Relaxed point defects in Li2MgSi2Te2Se4 (P1)

Each is one defect in a periodic cell, named by the atoms that it adds and removes. Nearby atoms may have rearranged, and its site needn't be the most stable one. Unless it was free, the lattice is the bulk crystal's, which may come from another functional.

One Se vacancy (Li10Mg5Se19Si10Te10, charge +2), loosely relaxed in r2SCAN:
54
Lattice="3.6854 -6.1786 6.7322 10.443 6.1583 0.0662 -10.6519 6.2052 6.6621" pbc="T T T"
Te 1.295 -2.131 2.373
Te 4.409 3.829 2.389
Se 8.178 6.338 2.407
Se 8.106 2 2.559
Se 0.939 2.21 2.626
Si -1.276 1.978 3.145
Si 6.264 2.688 3.47
Li 9.208 4.309 3.499
Li 5.849 6.302 3.461
Li 2.011 0.183 3.575
Li 1.798 4.44 3.609
Te 2.255 -4.234 5.734
Te -1.449 1.954 5.743
Te 5.766 1.96 5.804
Te 1.992 8.108 5.758
Se -1.17 5.929 5.904
Se -8.2 5.961 5.946
Se 2.423 -0.241 5.965
Se 2.416 4.104 6.039
Se 9.466 4.145 6.017
Se 5.832 5.887 5.967
Se 6.075 -2.007 6.065
Se 9.553 -0.285 6.105
Se -4.659 4.258 6.091
Si 8.277 -2.07 6.493
Si 1.192 -2.043 6.536
Si -2.458 4.183 6.512
Mg -2.274 8.177 6.514
Si 0.97 10.333 6.514
Si 4.559 4.173 6.641
Mg -5.719 1.954 6.691
Mg 4.926 -4.268 6.786
Mg 1.26 1.918 6.817
Mg 8.52 1.946 6.958
Se 4.911 0.286 8.944
Se -2.174 0.24 9.002
Se 1.203 6.38 9.025
Te 1.234 -2.078 9.128
Te -2.263 4.152 9.11
Te 4.718 4.122 9.203
Se -5.978 2.06 9.278
Se 1.084 2.128 9.389
Se 8.146 2.156 9.491
Si -1.135 1.973 9.843
Si 5.916 2 9.912
Si 2.26 8.107 9.87
Li -4.421 0.204 10.149
Li 2.599 0.174 10.08
Li -4.754 3.966 10.238
Li 2.101 4.339 10.181
Li -1.327 -1.778 10.276
Li -0.94 6.344 10.276
Te -1.341 1.918 12.458
Se 2.478 4.262 12.712

One Se vacancy (Li10Mg5Se19Si10Te10, charge -2), loosely relaxed in r2SCAN:
54
Lattice="3.6854 -6.1786 6.7322 10.443 6.1583 0.0662 -10.6519 6.2052 6.6621" pbc="T T T"
Te 1.256 -2.04 2.44
Si 5.872 1.388 2.375
Se 8.197 6.379 2.434
Te 4.659 3.739 2.511
Se 0.982 2.219 2.644
Se 8.159 1.998 2.667
Si -1.238 1.999 3.184
Li 2.348 0.288 3.53
Li 9.004 4.223 3.525
Li 5.847 6.168 3.498
Li 2.143 4.334 3.63
Te 2.268 -4.19 5.78
Te -1.426 2.042 5.752
Te 5.639 2.015 5.765
Se -4.681 4.223 5.827
Se -1.158 5.994 5.761
Te 2.065 8.187 5.806
Se 6.181 -2.119 5.903
Se 2.34 -0.196 5.978
Se 9.414 4.052 6.05
Se -8.241 6.041 5.972
Se 5.764 5.977 6.041
Se -1.188 10.417 6.016
Se 9.473 -0.368 6.054
Se 2.426 4.201 6.13
Te -4.926 7.898 6.243
Si -2.5 4.314 6.43
Si 1.13 -2.02 6.546
Si 4.635 4.095 6.635
Si 0.979 10.386 6.559
Si 8.301 -2.195 6.704
Mg 4.951 -4.155 6.8
Mg 8.222 1.807 6.794
Mg -5.668 2.039 6.778
Mg -2.146 8.139 6.813
Mg 1.265 2.031 6.884
Te -2.384 4.184 8.932
Se -2.181 0.285 9.048
Te 1.267 -2.054 9.125
Se 1.32 6.425 9.121
Se 4.915 0.174 9.172
Te 4.76 4.129 9.237
Se 8.146 2.037 9.401
Se 1.025 2.174 9.401
Se -5.935 2.355 9.358
Si 5.933 1.971 9.912
Si 2.303 8.22 9.912
Li 2.548 0.282 10.029
Li -1.384 -1.828 10.055
Li -4.409 0.309 10.139
Si -1.256 2.073 10.085
Li -4.839 4.686 10.073
Li 2.155 4.271 10.205
Li -1.053 6.299 10.152

One Se vacancy (Li10Mg5Se19Si10Te10, charge +1, atomic moments summing to 0.5 μB), loosely relaxed in r2SCAN:
54
Lattice="3.6854 -6.1786 6.7322 10.443 6.1583 0.0662 -10.6519 6.2052 6.6621" pbc="T T T"
Te 4.347 3.546 2.33
Te 1.394 -2.082 2.381
Se 8.189 6.298 2.427
Se 8.069 1.858 2.573
Se 0.912 2.22 2.637
Si -1.299 1.957 3.15
Li 9.257 4.165 3.39
Li 5.761 6.151 3.367
Li 2.122 0.257 3.575
Si 6.541 3.18 3.55
Li 1.932 4.454 3.573
Te 2.26 -4.248 5.75
Te 5.728 1.984 5.698
Te -1.462 1.952 5.752
Te 1.999 8.121 5.761
Se -1.206 5.949 5.892
Se 5.778 5.903 5.926
Se -8.203 5.997 5.948
Se 6.048 -1.996 6.022
Se 2.398 -0.25 5.979
Se 2.414 4.108 6.044
Se 9.447 4.113 5.963
Se -1.19 10.431 6.007
Se -4.659 4.255 6.099
Se 9.499 -0.261 6.178
Si 1.158 -2.058 6.519
Si -2.455 4.19 6.526
Si 0.991 10.352 6.523
Si 8.234 -2.062 6.56
Si 4.579 4.134 6.617
Mg -2.276 8.188 6.646
Mg -5.718 1.955 6.691
Mg 4.936 -4.224 6.797
Mg 1.254 1.931 6.803
Mg 8.376 1.961 6.935
Se -2.161 0.24 9.01
Se 4.849 0.271 8.991
Te 1.179 -2.117 9.114
Te -2.228 4.166 9.118
Se 1.215 6.389 9.062
Te 4.72 4.142 9.188
Se -5.948 2.045 9.285
Se 1.1 2.125 9.371
Se 8.115 2.112 9.491
Si -1.115 1.98 9.848
Si 5.878 1.993 9.897
Si 2.287 8.115 9.884
Li 2.554 0.141 10.087
Li -4.401 0.198 10.16
Li -4.736 3.998 10.201
Li 2.122 4.327 10.199
Li -1.368 -1.81 10.283
Li -0.932 6.408 10.344
Te -1.318 1.972 12.431

One Te vacancy (Li10Mg5Se20Si10Te9, charge +2), loosely relaxed in r2SCAN:
54
Lattice="3.6854 -6.1786 6.7322 10.443 6.1583 0.0662 -10.6519 6.2052 6.6621" pbc="T T T"
Se 4.917 0.201 2.31
Te 4.685 4.081 2.444
Se 8.171 6.634 2.357
Te 1.333 -2.091 2.461
Se 8.115 2.133 2.709
Se 1.046 2.223 2.675
Si 5.895 1.966 3.185
Li 2.707 0.229 3.44
Si -0.919 1.642 3.483
Li 9.019 4.347 3.48
Li 5.843 6.392 3.505
Li 2.139 4.424 3.575
Te 2.179 -4.248 5.684
Si 1.088 -1.981 5.68
Te 5.605 1.901 5.774
Te 1.977 8.148 5.762
Te -1.36 1.839 5.941
Se -4.604 4.103 5.947
Se -8.288 5.978 5.926
Se 2.467 -0.302 6.009
Se 9.496 -0.301 6.004
Se -1.207 5.884 5.951
Se 5.823 5.904 5.978
Se 6.051 -2.007 6.065
Se 2.403 4.17 6.051
Se 9.379 4.204 6.103
Se -1.284 10.381 6.072
Si 0.901 10.358 6.525
Si 8.235 -2.075 6.594
Si -2.468 4.147 6.569
Si 4.584 4.126 6.571
Mg 4.927 -4.213 6.751
Mg 8.291 1.839 6.765
Mg -2.341 8.097 6.788
Mg 4.697 8.074 6.813
Mg 1.367 1.971 6.874
Se -2.149 0.255 9.028
Se 1.22 6.366 8.972
Se 4.874 0.225 9.076
Te -2.345 4.107 9.148
Te 4.688 4.114 9.162
Se -5.952 2.142 9.317
Se 8.111 2.164 9.343
Se 1.092 2.145 9.429
Si 2.286 8.071 9.82
Si -1.129 2.003 9.91
Si 5.896 2.009 9.883
Li -4.455 0.219 10.109
Li -1.036 6.377 10.136
Li -1.44 -1.79 10.234
Li -4.943 4.341 10.193
Li 2.09 4.358 10.248
Li 2.655 0.342 10.26
Te -1.366 1.919 12.485

One Te vacancy (Li10Mg5Se20Si10Te9, charge -2), relaxed in r2SCAN:
54
Lattice="3.6854 -6.1786 6.7322 10.443 6.1583 0.0662 -10.6519 6.2052 6.6621" pbc="T T T"
Te 1.272 -2.036 2.393
Se 4.827 0.19 2.378
Se 1.152 2.186 2.511
Te 4.758 4.117 2.479
Se 8.39 6.437 2.537
Se 8.091 2.089 2.737
Si 5.867 1.938 3.22
Li 2.511 0.308 3.421
Si -0.991 2.005 3.517
Li 2.124 4.285 3.467
Li 6.09 6.455 3.493
Li 9.092 4.325 3.57
Te 2.29 -3.99 5.726
Te 5.561 1.816 5.809
Se -4.015 3.551 5.773
Se -8.332 5.955 5.807
Te 2.09 8.15 5.803
Se 1.836 0.105 5.873
Se -1.216 5.921 5.876
Se 6.137 -2.032 6.01
Se 2.274 4.118 5.995
Se 5.704 5.766 5.962
Se -1.241 10.261 6
Se 9.504 -0.222 6.106
Se 9.305 4.082 6.075
Mg 0.364 2.213 6.514
Si 0.935 10.318 6.536
Si 8.295 -2.053 6.619
Si 1.03 -1.869 6.579
Si -1.859 3.803 6.609
Si 4.428 4.014 6.555
Mg 4.968 -4.216 6.76
Mg -5.608 1.87 6.754
Mg -2.262 8.013 6.825
Mg 8.27 1.905 6.892
Te 1.401 -2.079 9.076
Se 4.898 0.211 9.118
Se -2.19 0.308 9.083
Se 1.234 6.437 9.123
Se 0.973 2.207 9.185
Te 4.642 4.052 9.156
Te -2.331 4.224 9.206
Se -5.955 2.191 9.297
Se 8.125 2.186 9.456
Si 5.914 1.975 9.936
Si -1.167 2.095 9.901
Si 2.269 8.222 9.889
Li -4.506 0.194 10.036
Li 2.488 0.247 10.077
Li -1.104 -1.759 10.195
Li 2.046 4.282 10.206
Li -4.873 4.35 10.156
Li -1.028 6.399 10.267
Te -1.277 1.965 12.507

One Te vacancy (Li10Mg5Se20Si10Te9, charge +1, atomic moments summing to 0.5 μB), loosely relaxed in r2SCAN:
54
Lattice="3.6854 -6.1786 6.7322 10.443 6.1583 0.0662 -10.6519 6.2052 6.6621" pbc="T T T"
Se 4.877 0.195 2.331
Se 8.164 6.627 2.375
Te 4.693 4.079 2.45
Te 1.247 -2.031 2.591
Se 8.105 2.116 2.697
Se 1.033 2.216 2.676
Si 5.889 1.949 3.185
Si -0.927 1.643 3.491
Li 5.844 6.389 3.507
Li 2.712 0.25 3.585
Li 8.933 4.336 3.579
Li 2.141 4.409 3.569
Si 1.113 -1.929 5.415
Te 2.194 -4.238 5.726
Te 1.997 8.113 5.706
Te 5.648 1.915 5.775
Se -4.603 4.087 5.926
Se -1.218 5.873 5.92
Se -8.284 5.951 5.91
Se 9.487 -0.293 5.997
Te -1.363 1.832 5.958
Se 2.407 4.15 6.049
Se 5.816 5.912 5.979
Se 6.047 -2.042 6.068
Se 2.475 -0.271 6.094
Se 9.403 4.249 6.12
Se -1.257 10.347 6.051
Si 8.229 -2.063 6.598
Si -2.468 4.133 6.557
Si 4.589 4.123 6.566
Si 0.933 10.308 6.56
Mg 4.905 -4.265 6.739
Mg 8.368 1.93 6.713
Mg -2.317 8.104 6.775
Mg 4.661 8.072 6.804
Mg 1.384 1.935 6.88
Se 4.895 0.196 9.038
Se 1.222 6.406 8.96
Se -2.159 0.266 9.052
Te -2.353 4.117 9.145
Te 4.71 4.085 9.149
Se 8.137 2.135 9.307
Se -5.989 2.162 9.295
Se 1.089 2.174 9.439
Si -1.129 2.013 9.922
Si 5.926 1.969 9.858
Si 2.251 8.108 9.889
Li -4.49 0.234 10.109
Li -1.017 6.378 10.132
Li -1.428 -1.818 10.197
Li 2.669 0.345 10.219
Li -4.962 4.328 10.2
Li 2.098 4.399 10.244
Te -1.358 1.935 12.499

One Te vacancy (Li10Mg5Se20Si10Te9, charge -1, atomic moments summing to 0.5 μB), loosely relaxed in r2SCAN:
54
Lattice="3.6854 -6.1786 6.7322 10.443 6.1583 0.0662 -10.6519 6.2052 6.6621" pbc="T T T"
Te 1.299 -2.02 2.39
Se 4.802 0.21 2.387
Se 1.045 2.201 2.534
Te 4.713 4.128 2.493
Se 8.207 6.404 2.473
Se 8.076 2.076 2.718
Si -1.178 2.05 3.092
Si 5.857 1.959 3.22
Li 2.501 0.316 3.431
Li 2.09 4.313 3.513
Li 9.116 4.296 3.49
Li 5.951 6.522 3.596
Te 2.282 -3.98 5.714
Se -3.86 3.328 5.668
Te 5.568 1.819 5.808
Se -8.337 5.98 5.824
Te 2.109 8.163 5.799
Se 1.865 0.129 5.884
Se -1.189 5.879 5.891
Se 6.128 -2.002 6.012
Se 2.299 4.139 6.032
Se 9.296 4.108 6.003
Se 5.733 5.767 6.016
Se 9.502 -0.238 6.074
Se -1.244 10.27 6.055
Si 1.015 -1.854 6.483
Si 0.944 10.324 6.537
Si 8.285 -2.047 6.633
Si -1.754 3.731 6.563
Si 4.459 4.013 6.589
Mg 4.968 -4.183 6.733
Mg -5.597 1.867 6.786
Mg 0.593 2.248 6.793
Mg -2.275 7.989 6.805
Mg 8.283 1.91 6.852
Te 1.294 -2.003 9.02
Se 4.916 0.211 9.104
Se -2.138 0.269 9.096
Te -2.289 4.159 9.13
Se 1.245 6.447 9.118
Te 4.623 4.055 9.181
Se -5.936 2.202 9.318
Se 1.034 2.19 9.375
Se 8.109 2.215 9.42
Si 5.908 1.987 9.933
Si 2.281 8.227 9.877
Li -4.477 0.183 10.032
Si -1.156 2.057 9.953
Li 2.572 0.217 10.13
Li -4.846 4.374 10.14
Li -1.046 6.375 10.221
Li -1.183 -1.781 10.287
Li 2.047 4.343 10.285
Te -1.313 1.944 12.541

One Li vacancy (Li9Mg5Se20Si10Te10, charge -1), relaxed in r2SCAN:
54
Lattice="3.6854 -6.1786 6.7322 10.443 6.1583 0.0662 -10.6519 6.2052 6.6621" pbc="T T T"
Se 4.915 0.264 2.319
Te 1.49 -1.913 2.424
Te 4.692 4.105 2.446
Se 8.198 6.4 2.418
Se 1.037 2.024 2.717
Se 8.163 2.22 2.724
Si -1.168 1.997 3.137
Si 5.933 1.98 3.158
Li 2.066 4.235 3.471
Li 9.305 4.396 3.518
Li 5.932 6.376 3.487
Te -1.4 1.955 5.749
Te 2.26 -4.233 5.783
Se 2.345 -0.279 5.798
Te 5.656 1.927 5.767
Te 2.015 8.11 5.785
Se -1.272 5.941 5.947
Se -8.323 5.963 5.858
Se 9.43 -0.271 5.974
Se 2.407 4.132 6.02
Se -4.656 4.152 5.974
Se 5.791 5.925 5.999
Se -1.22 10.306 6.024
Se 6.047 -2.067 6.063
Se 9.436 4.108 6.066
Si 1.18 -2.015 6.529
Si -2.482 4.139 6.535
Si 8.223 -2.063 6.597
Si 4.581 4.113 6.56
Si 0.954 10.316 6.599
Mg 1.324 1.879 6.728
Mg 8.336 1.916 6.83
Mg -5.75 1.953 6.782
Mg -2.336 8.126 6.827
Mg 4.947 -4.269 6.891
Te 1.304 -2.061 9.128
Se -2.163 0.233 9.063
Se 4.86 0.19 9.118
Te -2.382 4.113 9.13
Se 1.208 6.463 9.087
Te 4.698 4.081 9.156
Se 1.074 2.175 9.324
Se -5.96 2.141 9.352
Se 8.105 2.121 9.412
Si -1.132 2.008 9.859
Si 5.892 1.958 9.921
Si 2.25 8.225 9.911
Li -4.472 0.208 10.102
Li -1.093 6.405 10.127
Li -1.283 -1.852 10.184
Li 2.548 0.218 10.158
Li -5.022 4.388 10.192
Li 2.101 4.366 10.225
Te -1.332 1.957 12.458

One Mg vacancy (Li10Mg4Se20Si10Te10, charge -2), relaxed in r2SCAN:
54
Lattice="3.6854 -6.1786 6.7322 10.443 6.1583 0.0662 -10.6519 6.2052 6.6621" pbc="T T T"
Te 1.264 -2.112 2.37
Se 4.829 0.203 2.392
Te 4.702 4.103 2.433
Se 0.985 2.184 2.516
Se 8.218 6.373 2.484
Se 8.09 2.095 2.696
Si -1.123 1.998 3.115
Si 5.865 1.965 3.19
Li 2.428 0.271 3.307
Li 2.062 4.246 3.428
Li 9.144 4.295 3.521
Li 5.939 6.35 3.516
Te -1.439 1.976 5.747
Te 2.489 -4.112 5.791
Te 5.684 1.928 5.802
Te 1.971 7.919 5.789
Se 2.324 -0.214 5.878
Se -8.187 5.776 5.865
Se -1.306 5.938 5.915
Se 2.441 4.114 5.984
Se -4.687 4.182 6.008
Se 9.429 4.162 6.047
Se 5.803 5.944 6.026
Se -1.18 10.256 5.971
Se 6.186 -1.692 6.062
Se 9.736 -0.176 6.073
Si 1.185 -2.068 6.481
Si 8.297 -1.86 6.526
Si -2.508 4.144 6.542
Si 1.023 10.235 6.485
Si 4.608 4.119 6.579
Mg 1.249 1.946 6.736
Mg 8.42 1.918 6.816
Mg -2.369 8.133 6.771
Mg 4.646 8.118 6.843
Te 1.238 -2.104 9.092
Se 4.822 0.19 9.092
Se -2.194 0.256 9.093
Te -2.368 4.138 9.137
Se 1.242 6.398 9.096
Te 4.739 4.093 9.174
Se -5.991 2.161 9.338
Se 1.054 2.165 9.326
Se 8.097 2.086 9.41
Si 5.879 1.924 9.936
Si -1.151 2.022 9.882
Si 2.235 8.179 9.973
Li 2.504 0.166 10.112
Li -1.346 -1.852 10.21
Li -4.494 0.24 10.202
Li 2.141 4.326 10.211
Li -1.02 6.398 10.21
Li -4.962 4.344 10.272
Te -1.372 2.047 12.462

One Mg vacancy (Li10Mg4Se20Si10Te10, charge -1, atomic moments summing to 0.6 μB), loosely relaxed in r2SCAN:
54
Lattice="3.6854 -6.1786 6.7322 10.443 6.1583 0.0662 -10.6519 6.2052 6.6621" pbc="T T T"
Te 1.269 -2.091 2.388
Se 4.812 0.24 2.38
Se 0.968 2.193 2.448
Te 4.695 4.125 2.436
Se 8.209 6.39 2.455
Se 8.073 2.117 2.671
Si -1.125 2.001 3.106
Si 5.861 1.99 3.182
Li 2.426 0.294 3.301
Li 2.029 4.255 3.415
Li 9.134 4.309 3.494
Li 5.945 6.374 3.539
Te -1.402 1.945 5.739
Te 2.461 -4.205 5.818
Te 5.689 1.95 5.79
Te 1.981 7.962 5.801
Se 2.406 -0.281 5.878
Se -8.239 5.849 5.901
Se -1.277 5.921 5.915
Se 6.231 -1.734 6.047
Se 9.676 -0.139 6.035
Se 2.421 4.077 5.981
Se 9.472 4.119 6.024
Se -4.654 4.151 6.011
Se 5.802 5.925 6.045
Se -1.193 10.263 5.978
Si 1.202 -2.064 6.529
Si -2.473 4.124 6.532
Si 1.005 10.261 6.501
Si 8.36 -1.921 6.573
Si 4.58 4.12 6.587
Mg -5.777 1.95 6.803
Mg 1.29 1.886 6.755
Mg -2.346 8.112 6.756
Mg 8.375 1.951 6.859
Te 1.221 -2.098 9.114
Se 4.811 0.198 9.082
Se -2.203 0.261 9.072
Te -2.353 4.135 9.122
Se 1.243 6.415 9.119
Te 4.723 4.093 9.173
Se 1.052 2.155 9.337
Se 8.083 2.097 9.432
Se -5.978 2.181 9.386
Si 5.867 1.925 9.94
Si -1.153 2.016 9.869
Si 2.245 8.202 9.949
Li 2.508 0.168 10.124
Li -1.376 -1.839 10.224
Li -4.501 0.233 10.196
Li 2.135 4.315 10.215
Li -4.948 4.378 10.22
Li -1.058 6.414 10.153
Te -1.378 2.005 12.467

One Si vacancy (Li10Mg5Se20Si9Te10, charge -4), loosely relaxed in r2SCAN:
54
Lattice="3.6854 -6.1786 6.7322 10.443 6.1583 0.0662 -10.6519 6.2052 6.6621" pbc="T T T"
Mg 0.121 1.264 1.221
Se 8.71 6.03 2.027
Se 4.97 0.122 2.404
Te 5.079 4.239 2.445
Te 11.559 3.971 2.491
Se 8.131 1.966 2.746
Se 1.581 2.276 2.952
Si 5.887 1.954 3.2
Li 2.627 0.095 3.295
Li -2.916 1.44 3.319
Li 2.475 4.476 3.434
Li 8.962 4.229 3.554
Mg 1.159 2.02 5.427
Te 2.074 -4.144 5.69
Te -1.61 1.932 5.757
Te 5.624 1.942 5.822
Te 2.112 8.248 5.817
Se 2.359 -0.248 5.854
Se -1.319 5.897 5.913
Se 5.793 5.946 5.927
Se 9.44 -0.184 6.015
Se -4.696 4.197 5.988
Se 9.281 4.237 6.063
Se 2.404 4.283 6.053
Se 6.049 -2.047 6.238
Se -8.786 6.182 6.16
Si 1.038 -1.937 6.539
Si -2.502 4.074 6.542
Si 4.57 4.192 6.544
Si 8.195 -1.977 6.635
Si 0.787 10.328 6.569
Mg -5.652 1.962 6.783
Mg -2.409 8.026 6.827
Mg 8.336 1.98 6.861
Te 1.375 -2.253 8.981
Se 0.932 2.03 9.116
Se 1.275 6.309 9.074
Se 4.859 0.261 9.221
Te -2.404 4.092 9.161
Te 4.734 4.148 9.162
Se -2.368 0.199 9.293
Se 8.136 2.111 9.44
Se -5.979 2.186 9.35
Si -1.161 1.962 9.854
Si 5.927 2.031 9.944
Si 2.236 8.131 9.882
Li 2.372 0.113 10.042
Li 2.085 4.084 9.997
Li -1.131 -1.822 10.111
Li -1.003 6.265 10.179
Li -4.601 0.316 10.421
Li -4.9 4.325 10.426
Te -1.36 2.034 12.481
Se 2.404 3.86 12.5

One Si vacancy (Li10Mg5Se20Si9Te10, charge -3, atomic moments summing to 0.6 μB), relaxed in r2SCAN:
54
Lattice="3.6854 -6.1786 6.7322 10.443 6.1583 0.0662 -10.6519 6.2052 6.6621" pbc="T T T"
Mg 0.89 1.707 0.664
Se -0.941 0.305 2.075
Se 4.98 0.145 2.428
Te 11.707 3.947 2.523
Te 4.966 4.235 2.473
Se 8.129 2.11 2.736
Se 1.365 2.13 3.116
Li -2.742 1.483 3.214
Si 5.896 1.979 3.224
Li 2.663 0.068 3.414
Li 9.143 4.352 3.437
Li 2.303 4.423 3.483
Te 2.166 -4.18 5.719
Te -1.704 1.949 5.765
Te 5.568 1.935 5.82
Mg 1.089 1.976 5.793
Te 1.992 8.15 5.802
Se 2.364 -0.268 5.93
Se -1.41 5.914 5.881
Se 5.754 5.889 5.913
Se 9.178 -0.213 5.993
Se -4.794 4.203 6.002
Se 9.322 4.179 5.955
Se -8.48 6.019 6.029
Se -1.298 10.225 5.974
Se 2.347 4.268 6.056
Se 5.917 -2.303 6.272
Si 1.045 -1.98 6.55
Si -2.603 4.097 6.537
Si 4.511 4.167 6.572
Si 0.86 10.303 6.614
Si 8.11 -2.093 6.68
Mg -5.712 1.923 6.728
Mg -2.406 8.07 6.818
Mg 8.248 2.035 6.885
Te 1.265 -2.213 8.999
Se 0.919 2.093 9.064
Se 1.223 6.26 9.129
Se -2.351 0.204 9.207
Se 4.824 0.222 9.163
Te -2.465 4.115 9.159
Te 4.648 4.089 9.191
Se -5.963 2.089 9.316
Se 8.099 2.128 9.453
Si -1.194 1.987 9.786
Si 5.887 1.986 9.929
Si 2.263 8.053 9.89
Li 2.327 0.13 9.99
Li -1.208 -1.804 10.147
Li 2.029 4.091 10.16
Li -1.087 6.315 10.153
Li -4.577 0.213 10.285
Li -4.981 4.239 10.412
Te -1.35 2.026 12.439

One interstitial Se atom (Li10Mg5Se21Si10Te10, charge -2), relaxed in r2SCAN:
56
Lattice="3.6854 -6.1786 6.7322 10.443 6.1583 0.0662 -10.6519 6.2052 6.6621" pbc="T T T"
Se 0.92 0.912 0.914
Te 1.24 -2.099 2.41
Se 4.698 0.311 2.368
Te 4.66 4.149 2.445
Se 8.205 6.436 2.54
Se 8.102 2.116 2.645
Si 5.877 2.058 3.165
Li 2.165 0.396 3.313
Si -1.385 2.075 3.455
Li 9.116 4.342 3.576
Li 5.933 6.365 3.559
Se 0.8 2.545 3.734
Li 1.991 4.789 3.782
Se -7.75 5.159 5.44
Te 1.951 7.679 5.635
Te 5.723 1.835 5.737
Te 12.4 1.898 5.688
Se -1.228 5.795 5.842
Se 2.359 -0.315 5.925
Se 6.312 -2.557 5.991
Se 9.515 -0.159 6.047
Te -1.849 1.809 6.004
Se 5.826 5.855 6.039
Se 2.503 4.019 6.125
Se -4.741 4.231 6.115
Se 9.292 4.305 6.121
Mg 1.049 1.888 6.365
Si 1.065 -2.058 6.452
Si 8.375 -2.005 6.575
Si 4.639 4.041 6.633
Si -2.561 4.142 6.617
Mg 4.508 8.056 6.713
Mg -7.329 7.332 6.763
Mg -1.769 8.14 6.799
Si 0.807 11.237 6.753
Mg 8.372 2.02 6.86
Se 4.892 0.222 8.787
Se 1.107 6.307 8.962
Te 1.164 -2.075 9.104
Se 1.022 2.158 9.123
Se -2.228 0.29 9.233
Te 4.818 4.022 9.165
Te -2.42 4.172 9.208
Se -6.126 2.094 9.267
Se 8.148 2.084 9.423
Si 2.079 8.096 9.825
Li 2.582 0.175 9.934
Si 5.925 1.821 9.947
Si -1.103 2.057 9.869
Li -4.589 0.267 10.082
Li 2.178 4.279 10.051
Li -5.093 4.251 10.195
Li -1.057 6.403 10.209
Li -1.382 -1.861 10.304
Te -0.902 2.126 12.5
Se 2.551 4.265 12.611

One interstitial Se atom (Li10Mg5Se21Si10Te10, charge -1, atomic moments summing to 0.6 μB), loosely relaxed in r2SCAN:
56
Lattice="3.6854 -6.1786 6.7322 10.443 6.1583 0.0662 -10.6519 6.2052 6.6621" pbc="T T T"
Se 0.956 0.973 0.74
Se 4.716 0.275 2.353
Te 4.686 4.153 2.429
Te 1.152 -2.071 2.476
Se 8.235 6.403 2.506
Se 8.078 2.118 2.707
Si 5.849 2.044 3.17
Li 2.314 0.247 3.435
Si -1.334 2.016 3.436
Li 5.948 6.382 3.522
Li 2.059 4.533 3.551
Se 0.886 2.342 3.663
Li 9.048 4.339 3.669
Se -7.862 5.003 5.519
Te 5.647 1.873 5.743
Te 12.323 1.887 5.675
Te 2.009 7.883 5.655
Se -1.222 5.851 5.85
Se 6.306 -2.591 5.984
Se 2.426 -0.308 6.011
Se 9.479 -0.15 6.039
Te -1.776 1.844 5.997
Se 2.441 4.236 6.048
Se 5.87 5.874 6.024
Se -4.712 4.238 6.071
Se 9.313 4.367 6.192
Mg 1.121 1.947 6.373
Si 1.091 -2.044 6.483
Si 8.357 -2.003 6.558
Si 4.59 4.111 6.578
Si -2.533 4.172 6.596
Mg 4.625 8.068 6.746
Mg 8.35 2.055 6.812
Mg -7.233 7.268 6.753
Si 0.688 11.213 6.822
Mg -1.867 8.135 6.86
Se 4.9 0.192 8.87
Se 1.096 6.35 8.943
Te 1.248 -2.101 9.127
Se 1.012 2.162 9.124
Te 4.749 4.003 9.13
Te -2.423 4.173 9.188
Se -2.276 0.283 9.276
Se -6.144 2.115 9.278
Se 8.155 2.108 9.381
Si -1.124 2.051 9.85
Si 2.061 8.129 9.83
Si 5.949 1.853 9.897
Li 2.567 0.206 9.968
Li -4.652 0.231 10.14
Li 2.113 4.308 10.083
Li -1.3 -1.857 10.245
Li -5.068 4.238 10.214
Li -1.063 6.397 10.208
Te -0.921 2.124 12.488
Se 2.46 4.247 12.655

One interstitial Te atom (Li10Mg5Se20Si10Te11, charge -2), loosely relaxed in r2SCAN:
56
Lattice="3.6854 -6.1786 6.7322 10.443 6.1583 0.0662 -10.6519 6.2052 6.6621" pbc="T T T"
Te 4.802 4.061 2.434
Se 8.355 6.41 2.395
Te 11.558 4.044 2.473
Se 8.038 1.989 2.685
Se 1.176 2.161 2.732
Si 5.801 1.792 3.2
Si -1.035 1.964 3.204
Li 2.576 0.083 3.406
Li 8.85 4.231 3.647
Li 2.234 4.497 3.619
Li 6.058 6.375 3.663
Se 4.22 6.344 5.479
Te 2.492 -4.429 5.74
Te 5.407 1.495 5.66
Te 1.914 8.335 5.745
Te -1.322 1.905 5.792
Se -4.471 4.263 5.847
Se 2.677 -0.432 5.93
Se -8.33 5.984 5.869
Se 6.111 -2.105 6.033
Se 9.375 -0.154 6.031
Se 2.338 3.748 6.017
Se 9.852 3.826 5.973
Te 7.01 4.708 5.982
Se -1.093 5.963 5.997
Si 4.571 4.182 6.388
Si 1.517 -2.237 6.545
Si -2.331 4.162 6.522
Si 0.742 10.433 6.488
Si 8.278 -2.014 6.606
Mg 8.014 2.079 6.666
Mg -5.846 2.275 6.715
Mg 1.398 1.596 6.834
Mg -2.321 8.123 6.788
Mg 5.09 -4.256 6.905
Se -5.873 6.331 8.806
Te 1.49 -2.104 9.136
Se -2.193 0.22 9.054
Se 4.893 0.293 9.106
Te -2.294 4.1 9.111
Te 4.624 4.171 9.064
Se 1.29 6.387 9.064
Se 8.1 2.186 9.275
Se -5.948 2.267 9.27
Se 1.087 2.039 9.383
Si -1.127 1.954 9.882
Si 5.902 2.12 9.859
Si 2.28 8.192 9.852
Li -1.177 -1.882 10.016
Li -4.535 0.234 10.07
Li 2.668 0.189 10.232
Li 2.104 4.274 10.204
Li -4.955 4.449 10.201
Li -1 6.388 10.186
Te -1.314 1.977 12.464
Se 2.213 4.262 12.762
